Relaxed structures from a DFT study of Ru substituting for Al at the Σ5 (210)[001] symmetric tilt grain boundary in L12 Al3Sc

They can include metastable forms and reference structures, such as a clean host or a free molecule. Learned potentials proposed many of the starting structures, and made any amorphous part.

A bicrystal and its third vector (Al125RuSc42), relaxed in r2SCAN:
168
Lattice="12.2598 0 0 0 9.1379 0.0087 0 0.0251 26.2816" pbc="T T T"
Al 2.042 1.537 0.214
Al 6.129 1.536 0.211
Al 10.216 1.536 0.21
Sc 0.003 8.476 0.864
Sc 4.082 8.475 0.864
Sc 8.172 8.474 0.863
Al 2.042 4.013 1.26
Al 6.129 4.006 1.262
Al 10.216 4.006 1.262
Al 0.001 2.269 1.924
Al 4.083 2.269 1.924
Al 8.172 2.269 1.927
Al 2.042 6.924 2.252
Al 6.129 6.932 2.254
Al 10.216 6.932 2.254
Al 2.042 0.463 2.858
Al 6.129 0.464 2.858
Al 10.215 0.464 2.858
Sc 0 5.028 2.963
Sc 4.085 5.028 2.963
Sc 8.172 5.03 2.963
Al 0.002 7.798 3.825
Al 4.083 7.798 3.825
Al 8.172 7.801 3.825
Al 2.042 3.205 3.881
Al 6.129 3.206 3.88
Al 10.215 3.206 3.88
Sc -0.001 1.391 4.741
Sc 4.086 1.391 4.741
Sc 8.172 1.392 4.745
Al 2.042 5.929 4.808
Al 6.128 5.933 4.806
Al 10.217 5.933 4.806
Al 2.042 8.692 5.64
Al 6.126 8.694 5.643
Al 10.218 8.694 5.643
Al 4.086 4.119 5.695
Al 8.172 4.125 5.698
Al 12.258 4.119 5.695
Al 2.042 2.291 6.596
Al 6.125 2.298 6.594
Al 10.219 2.298 6.594
Sc 0.003 6.863 6.595
Sc 4.082 6.863 6.595
Sc 8.172 6.872 6.59
Al 0.012 0.471 7.507
Al 4.072 0.471 7.507
Al 8.172 0.474 7.503
Al 6.126 5.042 7.546
Al 10.218 5.042 7.547
Al 2.042 5.033 7.553
Sc 0.002 3.199 8.437
Sc 4.082 3.199 8.437
Sc 8.172 3.207 8.447
Al 2.042 7.822 8.388
Al 6.123 7.814 8.385
Al 10.221 7.814 8.385
Al 2.042 1.403 9.324
Al 6.113 1.394 9.302
Al 10.231 1.394 9.302
Al 8.172 5.945 9.344
Al 0.013 5.922 9.361
Al 4.072 5.922 9.361
Al 6.108 4.124 10.327
Al 10.236 4.124 10.327
Sc 0.024 8.72 10.276
Sc 4.06 8.72 10.276
Sc 8.172 8.718 10.256
Al 2.042 4.083 10.441
Al 2.042 6.774 10.876
Al 6.122 6.796 10.895
Al 10.222 6.796 10.895
Al 8.172 2.364 11.252
Al 0.073 2.42 11.375
Al 4.011 2.42 11.375
Al 6.108 0.684 11.905
Al 10.236 0.684 11.905
Al 2.042 0.826 12.009
Sc 4.09 5.302 12.31
Sc 8.172 5.297 12.277
Sc 12.255 5.302 12.31
Ru 2.042 3.192 12.899
Al 6.154 3.121 12.982
Al 10.19 3.121 12.982
Al 2.042 7.717 13.275
Al 6.148 7.695 13.317
Al 10.196 7.695 13.317
Sc 4.13 0.715 14.024
Sc 8.172 0.73 14.02
Sc 12.214 0.715 14.024
Al 2.042 5.182 14.308
Al 6.146 5.253 14.383
Al 10.198 5.253 14.383
Al 0.016 6.936 15.012
Al 4.068 6.936 15.012
Al 8.172 6.956 15.056
Al 2.042 2.302 15.185
Al 6.138 2.248 15.409
Al 10.207 2.248 15.409
Al 2.042 8.77 15.947
Sc 4.09 4.163 15.995
Sc 12.254 4.163 15.995
Al 6.131 8.73 15.987
Al 10.214 8.73 15.987
Sc 8.172 4.174 16.061
Al 0.031 1.418 16.914
Al 4.054 1.418 16.914
Al 2.042 5.992 16.932
Al 8.172 1.404 16.959
Al 6.126 5.999 16.987
Al 10.218 5.999 16.987
Al 2.042 3.262 17.838
Sc 0.008 7.819 17.831
Sc 4.076 7.819 17.831
Al 6.126 3.28 17.911
Al 10.219 3.28 17.911
Sc 8.172 7.816 17.857
Al 2.042 0.516 18.74
Al 6.12 0.52 18.74
Al 10.224 0.52 18.74
Al 0.015 5.081 18.77
Al 4.07 5.081 18.77
Al 8.172 5.083 18.796
Sc 0.006 2.347 19.685
Sc 4.078 2.347 19.685
Sc 8.172 2.347 19.703
Al 2.042 6.909 19.681
Al 6.123 6.911 19.691
Al 10.222 6.911 19.691
Al 2.042 4.172 20.63
Al 6.125 4.171 20.645
Al 10.22 4.171 20.645
Al -0.001 8.74 20.584
Al 4.086 8.74 20.584
Al 8.172 8.741 20.592
Al 2.042 1.417 21.475
Al 6.126 1.412 21.478
Al 10.219 1.412 21.478
Sc 0.004 6.008 21.535
Sc 4.081 6.008 21.535
Sc 8.172 6.008 21.542
Al 2.042 7.823 22.401
Al 6.127 7.823 22.404
Al 10.218 7.823 22.404
Al 0.002 3.279 22.457
Al 4.083 3.279 22.457
Al 8.172 3.28 22.462
Sc 0.001 0.511 23.318
Sc 4.084 0.511 23.318
Sc 8.172 0.509 23.32
Al 2.042 5.081 23.421
Al 6.127 5.083 23.426
Al 10.218 5.083 23.426
Al 2.042 2.41 24.032
Al 6.127 2.412 24.031
Al 10.217 2.412 24.031
Al 0 6.888 24.356
Al 4.084 6.888 24.356
Al 8.172 6.888 24.361
Al 2.042 8.631 25.021
Al 6.127 8.627 25.02
Al 10.218 8.627 25.02
Sc 0.001 3.961 25.418
Sc 4.084 3.961 25.418
Sc 8.172 3.961 25.417
Al 2.042 6.156 26.069
Al 6.129 6.155 26.075
Al 10.216 6.155 26.075
